Relaxed crystal structures

CuSO4·5H2O (P-1), relaxed in r2SCAN+rVV10:
{"group": "P-1", "cell": {"a": 5.948, "b": 6.004, "c": 10.464, "alpha": 77.26, "beta": 82.44, "gamma": 72.66}, "sites": [["Cu", "1a", 0, 0, 0], ["Cu", "1g", 0, 0.5, 0.5], ["H", "2i", 0.1222, 0.3093, 0.0946], ["H", "2i", 0.0791, 0.1905, 0.7055], ["H", "2i", 0.16, 0.6359, 0.8835], ["H", "2i", 0.2237, 0.788, 0.5136], ["H", "2i", 0.24, 0.6039, 0.6489], ["H", "2i", 0.3331, 0.0974, 0.3737], ["H", "2i", 0.2988, 0.9026, 0.3063], ["H", "2i", 0.3293, 0.1703, 0.6247], ["H", "2i", 0.3391, 0.1824, 0.8736], ["H", "2i", 0.4267, 0.8942, 0.8896], ["S", "2i", 0.3813, 0.5108, 0.216], ["O", "2i", 0.0165, 0.7329, 0.9242], ["O", "2i", 0.1356, 0.6928, 0.5789], ["O", "2i", 0.2106, 0.7491, 0.1874], ["O", "2i", 0.1572, 0.2052, 0.6173], ["O", "2i", 0.3388, 0.3948, 0.3531], ["O", "2i", 0.291, 0.0345, 0.8967], ["O", "2i", 0.37, 0.9248, 0.3797], ["O", "2i", 0.3662, 0.3616, 0.1237], ["O", "2i", 0.3747, 0.4585, 0.8009]]}

CuSn(OH)6 (P-1), relaxed in r2SCAN+rVV10:
{"group": "P-1", "cell": {"a": 7.532, "b": 7.554, "c": 8.064, "alpha": 90.42, "beta": 90.44, "gamma": 90.56}, "sites": [["Cu", "1a", 0, 0, 0], ["Cu", "1e", 0.5, 0.5, 0], ["Cu", "1f", 0.5, 0, 0.5], ["Cu", "1g", 0, 0.5, 0.5], ["Sn", "1b", 0, 0, 0.5], ["Sn", "1c", 0, 0.5, 0], ["Sn", "1d", 0.5, 0, 0], ["Sn", "1h", 0.5, 0.5, 0.5], ["O", "2i", 0.2428, 0.0743, 0.9382], ["O", "2i", 0.2587, 0.4249, 0.9282], ["O", "2i", 0.243, 0.4283, 0.5679], ["O", "2i", 0.2525, 0.0787, 0.5774], ["O", "2i", 0.9439, 0.2474, 0.0837], ["O", "2i", 0.9348, 0.2571, 0.4222], ["O", "2i", 0.5578, 0.2415, 0.4212], ["O", "2i", 0.5668, 0.2537, 0.0817], ["O", "2i", 0.0815, 0.9376, 0.2694], ["O", "2i", 0.4266, 0.929, 0.2337], ["O", "2i", 0.426, 0.5714, 0.2688], ["O", "2i", 0.0828, 0.5786, 0.227], ["H", "2i", 0.2437, 0.2054, 0.9422], ["H", "2i", 0.2591, 0.4341, 0.8065], ["H", "2i", 0.2433, 0.297, 0.5656], ["H", "2i", 0.2558, 0.0673, 0.6987], ["H", "2i", 0.9587, 0.2448, 0.2055], ["H", "2i", 0.8041, 0.2565, 0.424], ["H", "2i", 0.5445, 0.2403, 0.2994], ["H", "2i", 0.6976, 0.2562, 0.0803], ["H", "2i", 0.2128, 0.9472, 0.2598], ["H", "2i", 0.4335, 0.7984, 0.2418], ["H", "2i", 0.2945, 0.5623, 0.2579], ["H", "2i", 0.0738, 0.709, 0.2379]]}

MnSn(OH)6 (R-3), relaxed in r2SCAN+rVV10:
{"group": "R-3", "cell": {"a": 11.117, "c": 13.473}, "sites": [["Mn", "3a", 0, 0, 0], ["Mn", "9e", 0.5, 0, 0], ["Sn", "3b", 0, 0, 0.5], ["Sn", "9d", 0.5, 0, 0.5], ["O", "18f", 0.1653, 0.1542, 0.0934], ["O", "18f", 0.0457, 0.2703, 0.198], ["O", "18f", 0.1749, 0.5152, 0.0819], ["O", "18f", 0.2741, 0.3899, 0.9659], ["H", "18f", 0.1184, 0.1906, 0.1364], ["H", "18f", 0.0867, 0.3563, 0.1583], ["H", "18f", 0.2172, 0.4763, 0.0368], ["H", "18f", 0.2369, 0.3057, 0.0073]]}

NaRu(OH)6 (R-3), relaxed in r2SCAN+rVV10:
{"group": "R-3", "cell": {"a": 11.082, "c": 13.53}, "sites": [["Na", "3a", 0, 0, 0], ["Na", "9e", 0.5, 0, 0], ["Ru", "3b", 0, 0, 0.5], ["Ru", "9d", 0.5, 0, 0.5], ["O", "18f", 0.1755, 0.1617, 0.1023], ["O", "18f", 0.0369, 0.2626, 0.1896], ["O", "18f", 0.1865, 0.5193, 0.088], ["O", "18f", 0.2597, 0.3843, 0.9611], ["H", "18f", 0.1223, 0.196, 0.1426], ["H", "18f", 0.0808, 0.3547, 0.1573], ["H", "18f", 0.2255, 0.4828, 0.0383], ["H", "18f", 0.2287, 0.3011, 0.003]]}

Ca2RuO3(OH)3 (R3), relaxed in r2SCAN+rVV10:
{"group": "R3", "cell": {"a": 5.739, "c": 13.349}, "sites": [["Ru", "3a", 0, 0, 0], ["Ca", "3a", 0, 0, 0.3625], ["Ca", "3a", 0, 0, 0.6464], ["O", "9b", 0.3112, 0.0323, 0.0894], ["O", "9b", 0.6989, 0.9616, 0.9302], ["H", "9b", 0.326, 0.1261, 0.1536]]}

FeSO4·5H2O (P-1), relaxed in r2SCAN+rVV10:
{"group": "P-1", "cell": {"a": 6.067, "b": 6.195, "c": 10.348, "alpha": 75.08, "beta": 82.19, "gamma": 70.07}, "sites": [["Fe", "1a", 0, 0, 0], ["Fe", "1g", 0, 0.5, 0.5], ["H", "2i", 0.0971, 0.3242, 0.103], ["H", "2i", 0.138, 0.1422, 0.7103], ["H", "2i", 0.1779, 0.6262, 0.8785], ["H", "2i", 0.2186, 0.7944, 0.5117], ["H", "2i", 0.2629, 0.6, 0.6485], ["H", "2i", 0.274, 0.1172, 0.3679], ["H", "2i", 0.2503, 0.9344, 0.2961], ["H", "2i", 0.37, 0.143, 0.6241], ["H", "2i", 0.3723, 0.1636, 0.873], ["H", "2i", 0.449, 0.8847, 0.8908], ["S", "2i", 0.3463, 0.5313, 0.2126], ["O", "2i", 0.0297, 0.7365, 0.9039], ["O", "2i", 0.1504, 0.6866, 0.5791], ["O", "2i", 0.1695, 0.7704, 0.1768], ["O", "2i", 0.1997, 0.1807, 0.6189], ["O", "2i", 0.2931, 0.4187, 0.3528], ["O", "2i", 0.3183, 0.0259, 0.9018], ["O", "2i", 0.3259, 0.9494, 0.369], ["O", "2i", 0.3423, 0.386, 0.121], ["O", "2i", 0.4174, 0.4414, 0.7969]]}

Fe2Re4O16(O2)·12H2O (P-1), relaxed in r2SCAN+rVV10:
{"group": "P-1", "cell": {"a": 8.92, "b": 8.728, "c": 11.163, "alpha": 100.87, "beta": 72.91, "gamma": 128.16}, "sites": [["Fe", "2i", 0.9734, 0.021, 0.2062], ["Re", "2i", 0.6706, 0.3441, 0.0177], ["Re", "2i", 0.7256, 0.4376, 0.4324], ["O", "2i", 0.0672, 0.022, 0.0311], ["O", "2i", 0.2144, 0.3023, 0.2284], ["O", "2i", 0.1004, 0.8942, 0.2098], ["O", "2i", 0.8213, 0.1229, 0.2011], ["O", "2i", 0.7001, 0.7576, 0.215], ["O", "2i", 0.9079, 0.0058, 0.401], ["O", "2i", 0.5664, 0.3673, 0.173], ["O", "2i", 0.8885, 0.5641, 0.9713], ["O", "2i", 0.71, 0.1694, 0.0055], ["O", "2i", 0.5192, 0.2795, 0.9219], ["O", "2i", 0.9075, 0.4602, 0.3077], ["O", "2i", 0.6987, 0.6135, 0.4224], ["O", "2i", 0.7942, 0.4711, 0.5715], ["O", "2i", 0.5117, 0.2069, 0.43], ["O", "2i", 0.2108, 0.844, 0.3886], ["H", "2i", 0.3391, 0.3212, 0.2133], ["H", "2i", 0.2097, 0.3839, 0.301], ["H", "2i", 0.1591, 0.8629, 0.1292], ["H", "2i", 0.1373, 0.875, 0.2779], ["H", "2i", 0.8029, 0.1158, 0.1176], ["H", "2i", 0.873, 0.2571, 0.2303], ["H", "2i", 0.622, 0.7434, 0.1613], ["H", "2i", 0.6783, 0.6336, 0.2139], ["H", "2i", 0.1879, 0.1298, 0.5719], ["H", "2i", 0.8827, 0.0838, 0.4671], ["H", "2i", 0.3447, 0.9599, 0.3883], ["H", "2i", 0.2087, 0.7297, 0.3825]]}

Cr2Re4O16(O2)·12H2O (P-1), relaxed in r2SCAN+rVV10:
{"group": "P-1", "cell": {"a": 9.035, "b": 8.72, "c": 10.999, "alpha": 102, "beta": 73.32, "gamma": 128.69}, "sites": [["Cr", "2i", 0.977, 0.0163, 0.2072], ["Re", "2i", 0.672, 0.3388, 0.0095], ["Re", "2i", 0.7232, 0.4362, 0.4326], ["O", "2i", 0.069, 0.0183, 0.0324], ["O", "2i", 0.2195, 0.288, 0.2262], ["O", "2i", 0.0825, 0.8771, 0.2142], ["O", "2i", 0.8435, 0.1232, 0.1914], ["O", "2i", 0.7154, 0.7595, 0.2066], ["O", "2i", 0.9055, 0.0085, 0.4012], ["O", "2i", 0.5666, 0.3608, 0.1666], ["O", "2i", 0.8903, 0.5607, 0.9702], ["O", "2i", 0.708, 0.1618, -0.0054], ["O", "2i", 0.528, 0.2798, 0.9079], ["O", "2i", 0.8993, 0.4524, 0.3077], ["O", "2i", 0.6982, 0.6126, 0.4214], ["O", "2i", 0.7951, 0.4785, 0.5746], ["O", "2i", 0.5088, 0.2034, 0.4309], ["O", "2i", 0.2092, 0.8373, 0.3892], ["H", "2i", 0.3438, 0.3083, 0.2079], ["H", "2i", 0.2181, 0.3737, 0.2997], ["H", "2i", 0.1514, 0.8576, 0.1324], ["H", "2i", 0.1262, 0.868, 0.2833], ["H", "2i", 0.851, 0.1174, 0.0999], ["H", "2i", 0.8875, 0.2567, 0.2228], ["H", "2i", 0.6347, 0.7483, 0.1559], ["H", "2i", 0.6919, 0.6334, 0.2019], ["H", "2i", 0.1908, 0.1277, 0.5727], ["H", "2i", 0.8777, 0.0886, 0.4657], ["H", "2i", 0.3433, 0.9534, 0.3876], ["H", "2i", 0.2044, 0.7207, 0.3797]]}

K4Cu2(O2)(OH)6·10H2O (P-1), relaxed in r2SCAN+rVV10:
{"group": "P-1", "cell": {"a": 10.317, "b": 6.926, "c": 7.577, "alpha": 82.48, "beta": 108.53, "gamma": 81.19}, "sites": [["Cu", "2i", 0.2036, 0.1239, 0.0323], ["K", "2i", 0.3726, 0.7968, 0.4615], ["K", "2i", 0.169, 0.387, 0.6238], ["O", "2i", 0.018, 0.095, 0.0181], ["O", "2i", 0.3588, 0.1954, 0.9723], ["O", "2i", 0.1622, 0.3785, 0.1109], ["O", "2i", 0.2596, 0.8506, 0.0222], ["O", "2i", 0.4077, 0.5004, 0.2478], ["O", "2i", 0.6625, 0.3782, 0.2051], ["O", "2i", 0.5502, 0.9515, 0.2845], ["O", "2i", 0.1128, 0.6748, 0.3176], ["O", "2i", -0.0089, 0.3125, 0.2975], ["H", "2i", 0.1714, 0.8105, 0.0105], ["H", "2i", 0.1168, 0.4764, 0.9947], ["H", "2i", 0.3613, 0.3342, -0.0254], ["H", "2i", 0.3258, 0.4381, 0.2053], ["H", "2i", 0.3699, 0.6352, 0.1662], ["H", "2i", 0.5623, 0.4069, 0.1814], ["H", "2i", 0.6819, 0.2785, 0.1292], ["H", "2i", 0.4778, 1.0547, 0.1832], ["H", "2i", 0.5887, 0.8848, 0.1976], ["H", "2i", 0.1405, 0.5658, 0.2582], ["H", "2i", 0.0593, 0.7777, 0.201], ["H", "2i", 0.0528, 0.3266, 0.2204], ["H", "2i", 0.9551, 0.1967, 0.264]]}

Mn2Re4O16(O2)·12H2O (P-1), relaxed in r2SCAN+rVV10:
{"group": "P-1", "cell": {"a": 9.118, "b": 8.851, "c": 10.788, "alpha": 100.85, "beta": 72.33, "gamma": 129.1}, "sites": [["Mn", "2i", 0.976, 0.0174, 0.2072], ["Re", "2i", 0.6707, 0.3379, 0.0192], ["Re", "2i", 0.7272, 0.4365, 0.4358], ["O", "2i", 0.0707, 0.031, 0.0324], ["O", "2i", 0.2251, 0.3087, 0.2252], ["O", "2i", 0.096, 0.8895, 0.2083], ["O", "2i", 0.8273, 0.1206, 0.2069], ["O", "2i", 0.693, 0.7471, 0.2155], ["O", "2i", 0.9095, -0.0001, 0.3991], ["O", "2i", 0.565, 0.3622, 0.179], ["O", "2i", 0.888, 0.5589, 0.969], ["O", "2i", 0.7088, 0.1665, 0.0118], ["O", "2i", 0.5226, 0.2679, 0.9186], ["O", "2i", 0.9045, 0.4625, 0.3026], ["O", "2i", 0.7079, 0.618, 0.4352], ["O", "2i", 0.796, 0.4592, 0.5764], ["O", "2i", 0.51, 0.2084, 0.4345], ["O", "2i", 0.2093, 0.8499, 0.3937], ["H", "2i", 0.3438, 0.3245, 0.2182], ["H", "2i", 0.2206, 0.3969, 0.2935], ["H", "2i", 0.1569, 0.8623, 0.1244], ["H", "2i", 0.1341, 0.874, 0.2787], ["H", "2i", 0.7948, 0.1041, 0.1245], ["H", "2i", 0.8858, 0.2576, 0.2289], ["H", "2i", 0.617, 0.7367, 0.1621], ["H", "2i", 0.6697, 0.6229, 0.2104], ["H", "2i", 0.1853, 0.1369, 0.5722], ["H", "2i", 0.8772, 0.0761, 0.4636], ["H", "2i", 0.3437, 0.9665, 0.39], ["H", "2i", 0.2059, 0.7362, 0.388]]}

Fe2Re4O16(S2)·12H2O (P-1), relaxed in r2SCAN+rVV10:
{"group": "P-1", "cell": {"a": 8.879, "b": 8.577, "c": 12.424, "alpha": 100.94, "beta": 76.87, "gamma": 129.14}, "sites": [["Fe", "2i", 1.0064, 0.0212, 0.2206], ["Re", "2i", 0.7092, 0.3838, -0.0301], ["Re", "2i", 0.6782, 0.4082, 0.4668], ["S", "2i", 0.1199, 0.0599, 0.0336], ["O", "2i", 0.2868, 0.2598, 0.2555], ["O", "2i", 0.0563, 0.8224, 0.2306], ["O", "2i", 0.9, 0.1737, 0.2258], ["O", "2i", 0.7243, 0.7582, 0.2144], ["O", "2i", 0.9342, 0.0098, 0.3948], ["O", "2i", 0.6264, 0.3933, 0.1107], ["O", "2i", 0.9531, 0.5872, 0.9391], ["O", "2i", 0.6821, 0.1643, -0.069], ["O", "2i", 0.5762, 0.3917, 0.8926], ["O", "2i", 0.8581, 0.3957, 0.3878], ["O", "2i", 0.6882, 0.5937, 0.4226], ["O", "2i", 0.7199, 0.4605, 0.6036], ["O", "2i", 0.4545, 0.1766, 0.4531], ["O", "2i", 0.1486, 0.8046, 0.4145], ["H", "2i", 0.403, 0.3085, 0.1997], ["H", "2i", 0.302, 0.377, 0.2977], ["H", "2i", 0.153, 0.828, 0.1704], ["H", "2i", 0.0871, 0.8172, 0.3011], ["H", "2i", 0.9444, 0.2532, 0.1621], ["H", "2i", 0.8803, 0.2465, 0.2915], ["H", "2i", 0.6286, 0.7399, 0.176], ["H", "2i", 0.7178, 0.6391, 0.191], ["H", "2i", 0.1706, 0.1268, 0.5819], ["H", "2i", 0.9265, 0.1006, 0.452], ["H", "2i", 0.2822, 0.9298, 0.4182], ["H", "2i", 0.1527, 0.6922, 0.4026]]}

Fe2(S2)(SO4)2·22H2O (P-1), relaxed in r2SCAN+rVV10:
{"group": "P-1", "cell": {"a": 7.114, "b": 7.216, "c": 13.572, "alpha": 85.3, "beta": 85.55, "gamma": 93.76}, "sites": [["Fe", "2i", 0.8275, 0.0377, 0.1851], ["S", "2i", 0.8988, 0.0864, 0.0149], ["S", "2i", 0.307, 0.5379, 0.2033], ["O", "2i", 0.1093, 0.5583, 0.2468], ["O", "2i", 0.4305, 0.5216, 0.2857], ["O", "2i", 0.3034, 0.3683, 0.1488], ["O", "2i", 0.3732, 0.7016, 0.1342], ["O", "2i", 0.1026, 0.0569, 0.2181], ["O", "2i", 0.5383, 0.016, 0.193], ["O", "2i", 0.8048, 0.3226, 0.199], ["O", "2i", 0.8383, 0.7571, 0.1864], ["O", "2i", 0.7919, -0.0137, 0.3433], ["O", "2i", 0.1616, 0.8191, 0.3793], ["O", "2i", 0.3838, 0.1758, 0.3629], ["O", "2i", 0.7591, 0.5469, 0.3911], ["O", "2i", 0.9987, 0.2385, 0.4311], ["O", "2i", 0.4977, 0.8001, 0.4549], ["O", "2i", 0.6942, 0.5703, 0.0519], ["H", "2i", 0.1902, 0.1671, 0.195], ["H", "2i", 0.1384, -0.0073, 0.2799], ["H", "2i", 0.4678, 0.9035, 0.1738], ["H", "2i", 0.4734, 0.0583, 0.2526], ["H", "2i", 0.7557, 0.3939, 0.1426], ["H", "2i", 0.9203, 0.3937, 0.2139], ["H", "2i", 0.9595, 0.7045, 0.1997], ["H", "2i", 0.7969, 0.7005, 0.1261], ["H", "2i", 0.863, 0.0762, 0.3805], ["H", "2i", 0.6721, 0.9425, 0.382], ["H", "2i", 0.1467, 0.71, 0.3413], ["H", "2i", 0.2882, 0.8134, 0.4044], ["H", "2i", 0.4126, 0.3064, 0.3338], ["H", "2i", 0.2506, 0.1769, 0.3867], ["H", "2i", 0.6905, 0.524, 0.3335], ["H", "2i", 0.8255, 0.6675, 0.3721], ["H", "2i", 0.9459, 0.3551, 0.4092], ["H", "2i", 0.9574, 0.2194, 0.5024], ["H", "2i", 0.5512, 0.6829, 0.4411], ["H", "2i", 0.5223, 0.8154, 0.5246], ["H", "2i", 0.568, 0.6135, 0.0668], ["H", "2i", 0.7174, 0.5887, 0.9795]]}

Fe2(S2)(SO4)2·22H2O (P-1), relaxed in HSE06+D3:
{"group": "P-1", "cell": {"a": 7.451, "b": 7.201, "c": 14.133, "alpha": 81.75, "beta": 92.76, "gamma": 90.27}, "sites": [["Fe", "2i", 0.8517, 0.0466, 0.1738], ["S", "2i", 0.9334, 0.1103, 0.0158], ["S", "2i", 0.3186, 0.4869, 0.1971], ["O", "2i", 0.1272, 0.5225, 0.212], ["O", "2i", 0.4131, 0.4447, 0.2912], ["O", "2i", 0.3291, 0.3197, 0.146], ["O", "2i", 0.3974, 0.6502, 0.14], ["O", "2i", 0.1121, 0.0371, 0.2259], ["O", "2i", 0.5677, 0.0214, 0.1474], ["O", "2i", 0.8327, 0.3308, 0.1675], ["O", "2i", 0.8614, 0.7602, 0.1782], ["O", "2i", 0.7953, 1.0205, 0.3163], ["O", "2i", 0.2032, 0.7836, 0.3758], ["O", "2i", 0.2878, 0.1671, 0.4227], ["O", "2i", 0.7416, 0.5352, 0.3481], ["O", "2i", 0.9296, 0.239, 0.4414], ["O", "2i", 0.5537, 0.8118, 0.4108], ["O", "2i", 0.6856, 0.6035, 0.047], ["H", "2i", 0.1998, 0.131, 0.202], ["H", "2i", 0.1532, 0.9604, 0.2868], ["H", "2i", 0.4979, 0.9068, 0.1504], ["H", "2i", 0.4876, 0.1259, 0.1523], ["H", "2i", 0.7755, 0.4161, 0.1135], ["H", "2i", 0.947, 0.3897, 0.1845], ["H", "2i", 0.9821, 0.703, 0.1834], ["H", "2i", 0.7997, 0.7149, 0.1217], ["H", "2i", 0.8506, 0.0942, 0.3635], ["H", "2i", 0.6908, 0.9551, 0.3462], ["H", "2i", 0.1954, 0.6674, 0.3495], ["H", "2i", 0.3331, 0.7995, 0.3914], ["H", "2i", 0.3323, 0.2647, 0.3747], ["H", "2i", 0.1624, 0.1989, 0.4295], ["H", "2i", 0.6324, 0.4828, 0.3209], ["H", "2i", 0.793, 0.6112, 0.2939], ["H", "2i", 0.8723, 0.3555, 0.41], ["H", "2i", 0.8908, 0.2226, 0.5071], ["H", "2i", 0.6141, 0.6999, 0.3959], ["H", "2i", 0.6022, 0.8245, 0.4766], ["H", "2i", 0.5635, 0.6187, 0.0681], ["H", "2i", 0.6863, 0.6335, 0.9772]]}

Fe2(S2)(SO4)2·22H2O (P-1), relaxed in r2SCAN+rVV10:
{"group": "P-1", "cell": {"a": 7.344, "b": 7.122, "c": 13.973, "alpha": 82.59, "beta": 93.13, "gamma": 90.53}, "sites": [["Fe", "2i", 0.8467, 0.041, 0.1764], ["S", "2i", 0.9275, 0.1092, 0.016], ["S", "2i", 0.3253, 0.4793, 0.2047], ["O", "2i", 0.1319, 0.5131, 0.2251], ["O", "2i", 0.4301, 0.4303, 0.2971], ["O", "2i", 0.3293, 0.3148, 0.1473], ["O", "2i", 0.4003, 0.6483, 0.1481], ["O", "2i", 0.1067, 0.0404, 0.2306], ["O", "2i", 0.5631, 0.0112, 0.1492], ["O", "2i", 0.8203, 0.327, 0.1752], ["O", "2i", 0.8619, 0.7534, 0.1781], ["O", "2i", 0.7917, 0.0044, 0.3209], ["O", "2i", 0.1854, 0.7731, 0.3727], ["O", "2i", 0.3088, 0.1401, 0.4251], ["O", "2i", 0.7665, 0.5257, 0.3558], ["O", "2i", 0.9487, 0.219, 0.4466], ["O", "2i", 0.539, 0.7935, 0.4097], ["O", "2i", 0.6817, 0.5945, 0.0452], ["H", "2i", 0.1999, 0.1284, 0.2041], ["H", "2i", 0.1496, 0.9539, 0.2896], ["H", "2i", 0.493, 0.8934, 0.157], ["H", "2i", 0.4827, 0.118, 0.1541], ["H", "2i", 0.7695, 0.4099, 0.1177], ["H", "2i", 0.9378, 0.3837, 0.1942], ["H", "2i", 0.9855, 0.6987, 0.1829], ["H", "2i", 0.7983, 0.7061, 0.1204], ["H", "2i", 0.8514, 0.0747, 0.3707], ["H", "2i", 0.6821, 0.9402, 0.3484], ["H", "2i", 0.1681, 0.6586, 0.3424], ["H", "2i", 0.3193, 0.7802, 0.3892], ["H", "2i", 0.3517, 0.2405, 0.3772], ["H", "2i", 0.1812, 0.1723, 0.4328], ["H", "2i", 0.6604, 0.4668, 0.3256], ["H", "2i", 0.8128, 0.6112, 0.3028], ["H", "2i", 0.8992, 0.3402, 0.4144], ["H", "2i", 0.9109, 0.2122, 0.5134], ["H", "2i", 0.608, 0.6806, 0.4006], ["H", "2i", 0.5835, 0.8233, 0.4752], ["H", "2i", 0.5586, 0.6147, 0.0664], ["H", "2i", 0.6841, 0.6291, 0.9746]]}

Fe2(S2)(SO4)2·22H2O (P-1), relaxed in r2SCAN+rVV10:
{"group": "P-1", "cell": {"a": 7.271, "b": 7.272, "c": 13.529, "alpha": 99.67, "beta": 99.13, "gamma": 94.39}, "sites": [["Fe", "2i", 0.9293, 0.1378, 0.1944], ["S", "2i", 0.9078, 0.0905, 0.0174], ["S", "2i", 0.4033, 0.6253, 0.1943], ["O", "2i", 0.2312, 0.6692, 0.2385], ["O", "2i", 0.564, 0.645, 0.2779], ["O", "2i", 0.3677, 0.4304, 0.1363], ["O", "2i", 0.4395, 0.7575, 0.1261], ["O", "2i", 0.2129, 0.173, 0.2222], ["O", "2i", 0.6487, 0.104, 0.2034], ["O", "2i", 0.9114, 0.4224, 0.201], ["O", "2i", 0.9493, 0.8596, 0.2009], ["O", "2i", 0.9683, 0.191, 0.3568], ["O", "2i", 0.3656, -0.006, 0.369], ["O", "2i", 0.5665, 0.3577, 0.3691], ["O", "2i", 0.9487, 0.7135, 0.385], ["O", "2i", 0.2341, 0.4802, 0.4426], ["O", "2i", 0.7327, -0.0042, 0.4459], ["O", "2i", 0.7373, 0.6107, 0.0648], ["H", "2i", 0.2883, 0.2606, 0.1918], ["H", "2i", 0.2865, 0.1279, 0.2795], ["H", "2i", 0.5658, 0.9863, 0.178], ["H", "2i", 0.6105, 0.1733, 0.2644], ["H", "2i", 0.832, 0.4671, 0.1453], ["H", "2i", 0.0338, 0.4983, 0.2123], ["H", "2i", 0.0746, 0.8159, 0.2009], ["H", "2i", 0.8675, 0.7713, 0.1419], ["H", "2i", 0.0639, 0.2864, 0.3999], ["H", "2i", 0.8847, 0.141, 0.3988], ["H", "2i", 0.3206, 0.8673, 0.3309], ["H", "2i", 0.5023, -0.0081, 0.3903], ["H", "2i", 0.5689, 0.4657, 0.3326], ["H", "2i", 0.4467, 0.3652, 0.3927], ["H", "2i", 0.8645, 0.6028, 0.3523], ["H", "2i", -0.0454, 0.7782, 0.3277], ["H", "2i", 0.1634, 0.5753, 0.416], ["H", "2i", 0.2921, 0.5401, 0.5125], ["H", "2i", 0.7888, 0.879, 0.4285], ["H", "2i", 0.7174, 0.0041, 0.5175], ["H", "2i", 0.6165, 0.6553, 0.0766], ["H", "2i", 0.7276, 0.5922, 0.9904]]}
